Relaxed structures from a DFT study of Ag on Pd's site at the 1/2⟨110⟩ edge dislocation in Pd (Fm-3m)

They can include metastable forms and reference structures, such as a clean host or a free molecule. Learned potentials proposed many of the starting structures, and made any amorphous part.

The defect in the dipole's cell (AgPd743), relaxed in PBEsol with the first 502 atoms held:
744
Lattice="42.7653 0 0 0.0709 26.8455 2.3746 0 0 9.4982" pbc="T T T"
Pd 19.952 1.072 0.744
Pd 17.099 1.223 0.717
Pd 42.672 1.163 0.729
Pd 2.759 1.301 0.702
Pd 5.615 1.403 0.681
Pd 8.49 1.445 0.675
Pd 11.375 1.429 0.677
Pd 14.242 1.353 0.69
Pd 28.56 7.422 0.691
Pd 31.296 7.415 0.692
Pd 34.032 7.45 0.688
Pd 25.825 7.469 0.686
Pd 36.768 7.527 0.678
Pd 23.094 7.56 0.677
Pd 17.703 7.836 0.699
Pd 2.09 7.926 0.721
Pd 25.638 0.809 0.789
Pd 22.799 0.926 0.769
Pd 15.075 7.994 0.783
Pd 4.701 8.055 0.832
Pd 12.482 8.064 0.921
Pd 9.889 8.043 1.013
Pd 7.291 8.064 0.969
Pd 1.243 3.424 1.444
Pd 15.761 3.484 1.424
Pd 4.111 3.552 1.403
Pd 7.01 3.616 1.367
Pd 9.948 3.619 1.358
Pd 12.875 3.589 1.381
Pd 29.904 2.946 1.537
Pd 27.099 2.981 1.532
Pd 32.707 2.965 1.535
Pd 35.514 3.035 1.523
Pd 24.288 3.066 1.517
Pd 38.33 3.146 1.502
Pd 21.464 3.19 1.493
Pd 18.623 3.336 1.463
Pd 41.16 3.28 1.475
Pd 27.237 9.691 1.487
Pd 24.538 9.759 1.493
Pd 21.853 9.876 1.502
Pd 19.187 10.027 1.525
Pd 40.721 9.968 1.505
Pd 0.616 10.122 1.538
Pd 16.535 10.191 1.566
Pd 3.267 10.27 1.586
Pd 5.924 10.349 1.65
Pd 13.882 10.313 1.624
Pd 22.004 16.691 1.582
Pd 19.348 16.853 1.617
Pd 16.674 16.993 1.633
Pd 3.171 17.056 1.639
Pd 5.872 17.128 1.643
Pd 11.281 17.143 1.644
Pd 13.982 17.092 1.639
Pd 8.577 17.154 1.645
Pd 11.226 10.348 1.686
Pd 8.577 10.352 1.699
Pd 8.475 5.786 1.98
Pd 11.438 5.781 2
Pd 14.426 5.729 2.107
Pd 5.493 5.775 2.059
Pd 39.642 5.413 2.242
Pd 20.17 5.457 2.229
Pd 42.453 5.544 2.21
Pd 17.334 5.599 2.187
Pd 2.546 5.68 2.16
Pd 25.754 5.236 2.28
Pd 28.529 5.183 2.29
Pd 31.3 5.176 2.292
Pd 34.073 5.216 2.284
Pd 22.97 5.331 2.259
Pd 36.852 5.298 2.267
Pd 23.247 12.076 2.317
Pd 20.579 12.222 2.337
Pd 4.317 26.004 2.342
Pd 12.827 26.043 2.337
Pd 7.152 26.075 2.332
Pd 9.99 26.089 2.332
Pd 17.918 12.384 2.362
Pd 1.894 12.47 2.375
Pd 15.253 12.525 2.39
Pd 4.564 12.58 2.404
Pd 7.238 12.622 2.434
Pd 9.909 12.623 2.443
Pd 12.581 12.602 2.422
Pd 20.831 19.043 2.447
Pd 4.473 19.346 2.444
Pd 15.414 19.299 2.449
Pd 7.209 19.397 2.438
Pd 9.945 19.406 2.438
Pd 12.681 19.374 2.441
Pd 24.215 25.512 2.43
Pd 21.361 25.654 2.402
Pd 18.509 25.806 2.376
Pd 1.48 25.888 2.362
Pd 15.665 25.943 2.352
Pd 18.136 19.185 2.457
Pd 9.933 1.444 3.05
Pd 21.734 7.62 3.048
Pd 38.132 7.58 3.047
Pd 40.849 7.706 3.042
Pd 21.376 0.997 3.132
Pd 18.526 1.148 3.105
Pd 41.248 1.09 3.115
Pd 1.333 1.235 3.09
Pd 15.671 1.293 3.078
Pd 4.186 1.359 3.065
Pd 7.05 1.432 3.051
Pd 12.811 1.399 3.056
Pd 27.192 7.44 3.064
Pd 29.928 7.414 3.066
Pd 32.664 7.428 3.065
Pd 24.458 7.51 3.056
Pd 35.4 7.484 3.058
Pd 0.767 7.849 3.065
Pd 19.036 7.759 3.056
Pd 16.382 7.917 3.107
Pd 3.401 8 3.143
Pd 21.947 14.417 3.14
Pd 27.057 0.769 3.169
Pd 24.219 0.863 3.154
Pd 13.777 8.047 3.224
Pd 19.286 14.579 3.166
Pd 16.62 14.729 3.186
Pd 3.207 14.797 3.197
Pd 13.942 14.833 3.203
Pd 5.89 14.87 3.212
Pd 8.575 14.893 3.223
Pd 11.259 14.882 3.219
Pd 3.027 21.535 3.233
Pd 16.91 21.475 3.249
Pd 5.805 21.612 3.218
Pd 8.577 21.646 3.212
Pd 11.348 21.633 3.215
Pd 14.124 21.575 3.226
Pd 5.997 8.076 3.279
Pd 22.554 21.204 3.323
Pd 19.713 21.346 3.279
Pd 8.589 8.047 3.383
Pd 11.187 8.053 3.356
Pd 8.476 3.621 3.733
Pd 11.417 3.611 3.74
Pd 17.194 3.412 3.819
Pd 42.581 3.352 3.835
Pd 2.674 3.493 3.799
Pd 14.322 3.546 3.776
Pd 5.555 3.595 3.758
Pd 31.305 2.949 3.912
Pd 25.695 3.018 3.901
Pd 28.502 2.957 3.91
Pd 34.11 2.994 3.905
Pd 22.878 3.124 3.88
Pd 36.921 3.086 3.888
Pd 39.743 3.211 3.863
Pd 20.046 3.261 3.853
Pd 25.887 9.719 3.865
Pd 23.193 9.812 3.871
Pd 20.518 9.949 3.886
Pd 42.053 10.044 3.894
Pd 17.86 10.109 3.918
Pd 1.941 10.2 3.935
Pd 4.595 10.321 3.991
Pd 12.553 10.34 4.032
Pd 15.209 10.262 3.968
Pd 20.678 16.774 3.976
Pd 18.014 16.927 4.001
Pd 15.33 17.049 4.011
Pd 4.52 17.098 4.015
Pd 7.224 17.146 4.019
Pd 12.632 17.124 4.016
Pd 9.929 17.153 4.02
Pd 21.264 23.466 4.046
Pd 18.42 23.614 4.015
Pd 1.553 23.69 3.998
Pd 15.594 23.741 3.99
Pd 4.367 23.796 3.978
Pd 12.782 23.831 3.973
Pd 7.174 23.86 3.968
Pd 9.977 23.872 3.967
Pd 9.901 10.349 4.076
Pd 7.252 10.355 4.055
Pd 6.989 5.788 4.382
Pd 9.954 5.783 4.352
Pd 12.933 5.767 4.423
Pd 4.006 5.738 4.491
Pd 15.892 5.67 4.529
Pd 24.363 5.279 4.645
Pd 21.572 5.391 4.62
Pd 38.245 5.352 4.63
Pd 18.758 5.527 4.585
Pd 41.043 5.477 4.601
Pd 1.108 5.613 4.563
Pd 27.142 5.204 4.661
Pd 29.914 5.174 4.666
Pd 32.686 5.19 4.664
Pd 35.461 5.252 4.652
Pd 24.585 12.019 4.683
Pd 21.912 12.145 4.7
Pd 19.249 12.303 4.723
Pd 0.562 12.397 4.736
Pd 42.824 25.82 4.747
Pd 17.086 25.878 4.738
Pd 2.899 25.951 4.726
Pd 5.735 26.046 4.71
Pd 14.246 25.999 4.718
Pd 8.571 26.089 4.706
Pd 11.409 26.073 4.708
Pd 3.228 12.533 4.763
Pd 16.587 12.46 4.75
Pd 5.901 12.609 4.794
Pd 8.574 12.625 4.817
Pd 11.244 12.617 4.81
Pd 13.917 12.572 4.78
Pd 22.162 18.965 4.8
Pd 19.489 19.117 4.83
Pd 16.778 19.246 4.829
Pd 3.105 19.305 4.824
Pd 14.048 19.342 4.819
Pd 5.841 19.377 4.815
Pd 8.577 19.406 4.812
Pd 11.313 19.395 4.813
Pd 22.787 25.58 4.791
Pd 19.934 25.73 4.764
Pd 5.615 1.403 5.43
Pd 8.49 1.445 5.424
Pd 11.375 1.429 5.426
Pd 14.242 1.353 5.44
Pd 28.56 7.422 5.44
Pd 31.296 7.415 5.441
Pd 34.032 7.45 5.437
Pd 25.825 7.469 5.435
Pd 36.768 7.527 5.427
Pd 23.094 7.56 5.426
Pd 39.493 7.641 5.417
Pd 20.381 7.686 5.423
Pd 17.703 7.836 5.448
Pd 42.196 7.776 5.423
Pd 25.638 0.809 5.538
Pd 22.799 0.926 5.518
Pd 19.952 1.072 5.493
Pd 17.099 1.223 5.466
Pd 42.672 1.163 5.478
Pd 2.759 1.301 5.452
Pd 2.09 7.926 5.47
Pd 15.075 7.994 5.532
Pd 23.279 14.343 5.501
Pd 20.617 14.498 5.528
Pd 4.701 8.055 5.581
Pd 1.869 14.739 5.564
Pd 17.954 14.658 5.551
Pd 4.548 14.841 5.579
Pd 15.282 14.788 5.569
Pd 7.233 14.886 5.593
Pd 9.917 14.891 5.597
Pd 12.601 14.864 5.586
Pd 18.308 21.413 5.638
Pd 15.515 21.529 5.611
Pd 4.417 21.579 5.599
Pd 7.191 21.635 5.588
Pd 9.963 21.645 5.587
Pd 12.735 21.609 5.594
Pd 7.291 8.064 5.718
Pd 12.482 8.064 5.67
Pd 21.126 21.276 5.673
Pd 9.889 8.043 5.763
Pd 7.01 3.616 6.116
Pd 9.948 3.619 6.107
Pd 12.875 3.589 6.13
Pd 21.464 3.19 6.242
Pd 18.623 3.336 6.212
Pd 41.16 3.28 6.225
Pd 1.243 3.424 6.193
Pd 15.761 3.484 6.173
Pd 4.111 3.552 6.153
Pd 27.237 9.691 6.236
Pd 24.538 9.759 6.242
Pd 29.904 2.946 6.286
Pd 27.099 2.981 6.281
Pd 32.707 2.965 6.284
Pd 35.514 3.035 6.272
Pd 24.288 3.066 6.266
Pd 38.33 3.146 6.251
Pd 21.853 9.876 6.251
Pd 19.187 10.027 6.274
Pd 40.721 9.968 6.254
Pd 0.616 10.122 6.287
Pd 16.535 10.191 6.316
Pd 3.267 10.27 6.336
Pd 22.004 16.691 6.331
Pd 5.771 23.834 6.346
Pd 8.575 23.873 6.341
Pd 11.379 23.858 6.343
Pd 5.924 10.349 6.399
Pd 11.226 10.348 6.435
Pd 13.882 10.313 6.373
Pd 8.577 10.352 6.448
Pd 19.348 16.853 6.366
Pd 16.674 16.993 6.382
Pd 3.171 17.056 6.388
Pd 5.872 17.128 6.392
Pd 11.281 17.143 6.393
Pd 13.982 17.092 6.388
Pd 8.577 17.154 6.395
Pd 22.693 23.391 6.439
Pd 19.839 23.541 6.404
Pd 2.961 23.748 6.362
Pd 17.005 23.681 6.376
Pd 14.187 23.792 6.355
Pd 8.475 5.786 6.729
Pd 11.438 5.781 6.749
Pd 5.493 5.775 6.808
Pd 17.334 5.599 6.937
Pd 2.546 5.68 6.909
Pd 14.426 5.729 6.856
Pd 25.754 5.236 7.029
Pd 28.529 5.183 7.039
Pd 31.3 5.176 7.041
Pd 34.073 5.216 7.034
Pd 22.97 5.331 7.008
Pd 36.852 5.298 7.016
Pd 39.642 5.413 6.991
Pd 20.17 5.457 6.978
Pd 42.453 5.544 6.959
Pd 23.247 12.076 7.066
Pd 20.579 12.222 7.086
Pd 17.918 12.384 7.111
Pd 1.894 12.47 7.124
Pd 15.253 12.525 7.139
Pd 18.509 25.806 7.125
Pd 1.48 25.888 7.111
Pd 15.665 25.943 7.102
Pd 4.317 26.004 7.091
Pd 12.827 26.043 7.086
Pd 7.152 26.075 7.082
Pd 9.99 26.089 7.081
Pd 4.564 12.58 7.153
Pd 7.238 12.622 7.183
Pd 9.909 12.623 7.192
Pd 12.581 12.602 7.171
Pd 20.831 19.043 7.196
Pd 18.136 19.185 7.206
Pd 4.473 19.346 7.193
Pd 15.414 19.299 7.198
Pd 7.209 19.397 7.187
Pd 9.945 19.406 7.187
Pd 12.681 19.374 7.19
Pd 24.215 25.512 7.179
Pd 21.361 25.654 7.152
Pd 1.333 1.235 7.839
Pd 15.671 1.293 7.827
Pd 4.186 1.359 7.814
Pd 7.05 1.432 7.799
Pd 9.933 1.444 7.799
Pd 12.811 1.399 7.805
Pd 27.192 7.44 7.813
Pd 29.928 7.414 7.815
Pd 32.664 7.428 7.814
Pd 24.458 7.51 7.805
Pd 35.4 7.484 7.807
Pd 21.734 7.62 7.797
Pd 38.132 7.58 7.796
Pd 40.849 7.706 7.791
Pd 0.767 7.849 7.814
Pd 19.036 7.759 7.804
Pd 27.057 0.769 7.918
Pd 24.219 0.863 7.903
Pd 21.376 0.997 7.88
Pd 18.526 1.148 7.854
Pd 41.248 1.09 7.864
Pd 16.382 7.917 7.856
Pd 3.401 8 7.892
Pd 21.947 14.417 7.889
Pd 19.286 14.579 7.915
Pd 16.62 14.729 7.935
Pd 3.207 14.797 7.946
Pd 13.777 8.047 7.973
Pd 5.997 8.076 8.028
Pd 13.942 14.833 7.953
Pd 5.89 14.87 7.961
Pd 8.575 14.893 7.972
Pd 11.259 14.883 7.968
Pd 19.713 21.346 8.029
Pd 3.027 21.535 7.982
Pd 16.91 21.475 7.998
Pd 5.805 21.612 7.967
Pd 8.577 21.646 7.961
Pd 11.348 21.633 7.964
Pd 14.124 21.575 7.975
Pd 8.589 8.047 8.132
Pd 11.187 8.053 8.105
Pd 22.554 21.204 8.073
Pd 2.674 3.493 8.548
Pd 14.322 3.546 8.525
Pd 5.555 3.595 8.507
Pd 8.476 3.621 8.482
Pd 11.417 3.611 8.489
Pd 22.878 3.124 8.629
Pd 36.921 3.086 8.637
Pd 39.743 3.211 8.612
Pd 20.046 3.261 8.602
Pd 17.194 3.412 8.568
Pd 42.581 3.352 8.584
Pd 25.887 9.719 8.614
Pd 23.193 9.812 8.62
Pd 20.518 9.949 8.635
Pd 42.053 10.044 8.642
Pd 31.305 2.949 8.66
Pd 25.695 3.018 8.65
Pd 28.502 2.957 8.659
Pd 34.11 2.994 8.654
Pd 17.86 10.109 8.667
Pd 1.941 10.2 8.684
Pd 4.595 10.321 8.74
Pd 15.209 10.262 8.717
Pd 20.678 16.774 8.725
Pd 18.014 16.927 8.75
Pd 1.553 23.69 8.748
Pd 15.594 23.741 8.739
Pd 4.367 23.796 8.727
Pd 12.782 23.831 8.722
Pd 7.174 23.86 8.717
Pd 9.977 23.872 8.716
Pd 9.901 10.349 8.825
Pd 12.553 10.34 8.781
Pd 7.252 10.355 8.804
Pd 15.33 17.049 8.76
Pd 4.52 17.098 8.764
Pd 7.224 17.146 8.768
Pd 12.632 17.124 8.765
Pd 9.929 17.153 8.769
Pd 21.264 23.466 8.795
Pd 18.42 23.614 8.764
Pd 6.989 5.788 9.131
Pd 9.954 5.783 9.101
Pd 4.006 5.738 9.24
Pd 12.933 5.767 9.172
Pd 18.758 5.527 9.334
Pd 1.108 5.613 9.312
Pd 15.892 5.67 9.278
Pd 27.142 5.204 9.41
Pd 29.914 5.174 9.415
Pd 32.686 5.19 9.413
Pd 24.363 5.279 9.394
Pd 35.461 5.252 9.401
Pd 21.572 5.391 9.368
Pd 38.245 5.352 9.379
Pd 41.043 5.477 9.35
Pd 24.585 12.02 9.431
Pd 21.912 12.145 9.449
Pd 19.249 12.303 9.472
Pd 0.562 12.397 9.485
Pd 3.228 12.533 9.512
Pd 16.587 12.46 9.499
Pd 5.901 12.609 9.543
Pd 13.917 12.572 9.529
Pd 22.162 18.965 9.549
Pd 22.787 25.58 9.54
Pd 19.934 25.73 9.513
Pd 42.824 25.82 9.496
Pd 17.086 25.878 9.487
Pd 2.899 25.951 9.474
Pd 5.735 26.046 9.459
Pd 14.246 25.999 9.467
Pd 8.571 26.089 9.455
Pd 11.409 26.073 9.457
Pd 8.574 12.625 9.566
Pd 11.244 12.617 9.559
Pd 19.489 19.117 9.579
Pd 16.778 19.246 9.578
Pd 3.105 19.305 9.573
Pd 14.048 19.342 9.568
Pd 5.841 19.377 9.564
Pd 8.577 19.406 9.561
Pd 11.313 19.395 9.562
Pd 39.493 7.641 10.166
Pd 20.381 7.686 10.172
Pd 42.196 7.776 10.172
Pd 23.279 14.343 10.25
Pd 20.617 14.498 10.277
Pd 1.869 14.739 10.313
Pd 17.954 14.658 10.3
Pd 4.548 14.841 10.328
Pd 15.282 14.788 10.318
Pd 7.233 14.886 10.342
Pd 9.917 14.891 10.346
Pd 12.601 14.864 10.335
Pd 4.417 21.579 10.348
Pd 7.191 21.635 10.337
Pd 9.963 21.645 10.336
Pd 12.735 21.609 10.343
Pd 21.126 21.276 10.422
Pd 18.308 21.413 10.386
Pd 15.515 21.529 10.36
Pd 2.961 23.748 11.111
Pd 17.005 23.681 11.125
Pd 5.771 23.834 11.095
Pd 14.187 23.792 11.104
Pd 8.575 23.873 11.09
Pd 11.379 23.858 11.092
Pd 22.693 23.391 11.188
Pd 19.839 23.541 11.153
Pd 28.474 0.743 0.797
Pd 31.313 0.736 0.797
Pd 34.151 0.785 0.792
Pd 36.986 0.884 0.776
Pd 39.826 1.017 0.752
Pd 29.941 9.666 1.484
Pd 32.646 9.678 1.486
Pd 35.349 9.73 1.489
Pd 38.044 9.83 1.492
Pd 24.655 16.542 1.53
Pd 27.313 16.475 1.466
Pd 35.277 16.498 1.515
Pd 37.93 16.63 1.571
Pd 40.584 16.791 1.609
Pd 0.486 16.939 1.631
Pd 28.662 18.768 2.139
Pd 31.258 18.771 2.124
Ag 33.875 18.772 2.23
Pd 28.609 11.935 2.284
Pd 31.293 11.928 2.283
Pd 25.926 11.978 2.3
Pd 33.978 11.957 2.294
Pd 36.66 12.032 2.308
Pd 39.333 12.164 2.324
Pd 41.997 12.319 2.347
Pd 26.078 18.764 2.265
Pd 36.492 18.825 2.367
Pd 23.479 18.883 2.388
Pd 39.121 18.985 2.44
Pd 35.701 25.475 2.436
Pd 38.553 25.6 2.41
Pd 41.401 25.747 2.384
Pd 41.795 19.13 2.46
Pd 1.742 19.254 2.455
Pd 27.074 25.413 2.451
Pd 29.95 25.38 2.456
Pd 32.837 25.4 2.452
Pd 38.406 0.948 3.14
Pd 27.287 14.213 3.08
Pd 29.959 14.197 3.06
Pd 32.629 14.202 3.073
Pd 35.304 14.247 3.103
Pd 24.614 14.281 3.112
Pd 37.973 14.362 3.13
Pd 29.893 0.732 3.173
Pd 32.731 0.752 3.17
Pd 35.568 0.829 3.16
Pd 40.636 14.516 3.156
Pd 0.534 14.67 3.18
Pd 37.335 21.153 3.343
Pd 40.194 21.292 3.292
Pd 0.239 21.424 3.259
Pd 25.471 21.078 3.41
Pd 28.459 21.038 3.512
Pd 31.423 21.036 3.526
Pd 34.392 21.085 3.465
Pd 28.64 16.471 3.814
Pd 31.291 16.471 3.807
Pd 28.589 9.674 3.859
Pd 31.293 9.668 3.859
Pd 33.998 9.699 3.862
Pd 36.698 9.775 3.865
Pd 39.385 9.896 3.871
Pd 25.984 16.497 3.874
Pd 33.945 16.473 3.863
Pd 23.329 16.61 3.933
Pd 36.601 16.562 3.921
Pd 39.255 16.713 3.967
Pd 41.915 16.868 3.997
Pd 1.826 17.002 4.01
Pd 41.489 23.557 4.025
Pd 27.014 23.223 4.129
Pd 29.941 23.202 4.149
Pd 32.871 23.221 4.138
Pd 24.127 23.32 4.086
Pd 35.785 23.292 4.101
Pd 38.643 23.411 4.057
Pd 29.973 18.778 4.487
Pd 27.376 18.755 4.569
Pd 32.57 18.753 4.561
Pd 29.951 11.929 4.656
Pd 32.635 11.938 4.661
Pd 27.267 11.951 4.666
Pd 35.32 11.987 4.676
Pd 37.998 12.094 4.69
Pd 40.666 12.241 4.709
Pd 24.783 18.81 4.708
Pd 35.174 18.778 4.683
Pd 37.787 18.908 4.783
Pd 40.447 19.061 4.831
Pd 0.382 19.196 4.834
Pd 28.51 25.387 4.83
Pd 31.393 25.383 4.829
Pd 34.271 25.43 4.821
Pd 25.643 25.455 4.817
Pd 37.131 25.536 4.801
Pd 39.979 25.673 4.772
Pd 28.624 14.202 5.441
Pd 31.294 14.197 5.437
Pd 28.474 0.743 5.547
Pd 31.313 0.734 5.546
Pd 34.15 0.783 5.54
Pd 36.986 0.883 5.525
Pd 39.826 1.018 5.502
Pd 25.95 14.238 5.47
Pd 33.967 14.213 5.465
Pd 36.639 14.298 5.492
Pd 39.305 14.438 5.517
Pd 41.967 14.595 5.543
Pd 41.603 21.36 5.649
Pd 1.635 21.483 5.62
Pd 24 21.134 5.733
Pd 38.776 21.221 5.688
Pd 26.967 21.046 5.844
Pd 35.885 21.096 5.761
Pd 29.936 21.037 5.902
Pd 32.902 21.038 5.869
Pd 29.941 9.666 6.233
Pd 32.646 9.678 6.234
Pd 35.349 9.73 6.238
Pd 38.044 9.831 6.241
Pd 27.313 16.475 6.216
Pd 29.965 16.472 6.178
Pd 32.615 16.466 6.204
Pd 24.655 16.542 6.28
Pd 35.274 16.507 6.266
Pd 37.929 16.633 6.32
Pd 40.582 16.793 6.359
Pd 0.485 16.939 6.38
Pd 40.069 23.484 6.415
Pd 0.14 23.626 6.385
Pd 28.474 23.206 6.518
Pd 31.41 23.205 6.519
Pd 34.333 23.235 6.491
Pd 25.567 23.261 6.483
Pd 37.215 23.342 6.455
Pd 28.67 18.769 6.888
Pd 31.268 18.771 6.88
Pd 28.609 11.935 7.033
Pd 31.293 11.929 7.031
Pd 25.926 11.977 7.048
Pd 33.978 11.955 7.043
Pd 33.87 18.749 6.98
Pd 26.08 18.764 7.014
Pd 36.66 12.034 7.057
Pd 39.334 12.164 7.072
Pd 41.997 12.319 7.096
Pd 36.478 18.831 7.106
Pd 23.478 18.883 7.137
Pd 41.402 25.747 7.134
Pd 39.109 18.986 7.189
Pd 41.792 19.131 7.209
Pd 1.742 19.254 7.204
Pd 27.075 25.412 7.2
Pd 29.952 25.377 7.205
Pd 32.836 25.396 7.199
Pd 35.701 25.473 7.186
Pd 38.555 25.601 7.161
Pd 27.287 14.213 7.828
Pd 29.958 14.197 7.809
Pd 32.629 14.201 7.823
Pd 29.894 0.732 7.921
Pd 32.733 0.753 7.919
Pd 35.568 0.828 7.908
Pd 38.405 0.947 7.888
Pd 35.304 14.248 7.853
Pd 24.614 14.282 7.861
Pd 37.974 14.362 7.879
Pd 40.636 14.516 7.904
Pd 0.534 14.67 7.928
Pd 40.194 21.291 8.042
Pd 0.238 21.424 8.008
Pd 37.337 21.152 8.094
Pd 25.473 21.078 8.16
Pd 34.394 21.053 8.19
Pd 28.46 21.038 8.263
Pd 31.412 21.039 8.266
Pd 28.589 9.674 8.608
Pd 31.293 9.667 8.607
Pd 33.998 9.698 8.61
Pd 36.698 9.774 8.613
Pd 39.385 9.895 8.62
Pd 25.984 16.496 8.622
Pd 28.64 16.471 8.564
Pd 31.29 16.469 8.559
Pd 33.944 16.478 8.609
Pd 23.329 16.61 8.682
Pd 36.603 16.559 8.67
Pd 39.255 16.713 8.716
Pd 41.915 16.868 8.746
Pd 1.827 17.002 8.759
Pd 24.127 23.32 8.835
Pd 35.773 23.277 8.849
Pd 38.641 23.41 8.808
Pd 41.489 23.556 8.774
Pd 27.015 23.223 8.878
Pd 29.943 23.204 8.899
Pd 32.877 23.217 8.879
Pd 29.971 18.779 9.24
Pd 27.374 18.756 9.316
Pd 32.572 18.763 9.283
Pd 29.95 11.927 9.404
Pd 32.635 11.935 9.41
Pd 27.267 11.95 9.415
Pd 35.32 11.986 9.425
Pd 37.999 12.091 9.438
Pd 35.175 18.77 9.406
Pd 40.666 12.24 9.457
Pd 24.783 18.809 9.457
Pd 37.783 18.907 9.535
Pd 37.127 25.532 9.548
Pd 39.978 25.673 9.522
Pd 40.445 19.06 9.578
Pd 0.382 19.195 9.582
Pd 28.511 25.387 9.579
Pd 31.397 25.382 9.578
Pd 34.271 25.428 9.57
Pd 25.643 25.455 9.566
Pd 25.95 14.238 10.219
Pd 28.622 14.2 10.19
Pd 31.291 14.189 10.185
Pd 33.966 14.215 10.21
Pd 36.643 14.289 10.239
Pd 39.306 14.436 10.266
Pd 41.967 14.595 10.292
Pd 38.772 21.219 10.439
Pd 41.602 21.358 10.398
Pd 1.634 21.483 10.369
Pd 24 21.133 10.482
Pd 35.868 21.088 10.515
Pd 26.968 21.046 10.593
Pd 32.876 21.061 10.606
Pd 29.943 21.039 10.655
Pd 29.966 16.47 10.927
Pd 32.613 16.459 10.95
Pd 0.14 23.626 11.134
Pd 34.33 23.236 11.244
Pd 25.567 23.261 11.232
Pd 37.209 23.339 11.2
Pd 40.067 23.483 11.163
Pd 28.474 23.207 11.267
Pd 31.407 23.213 11.275
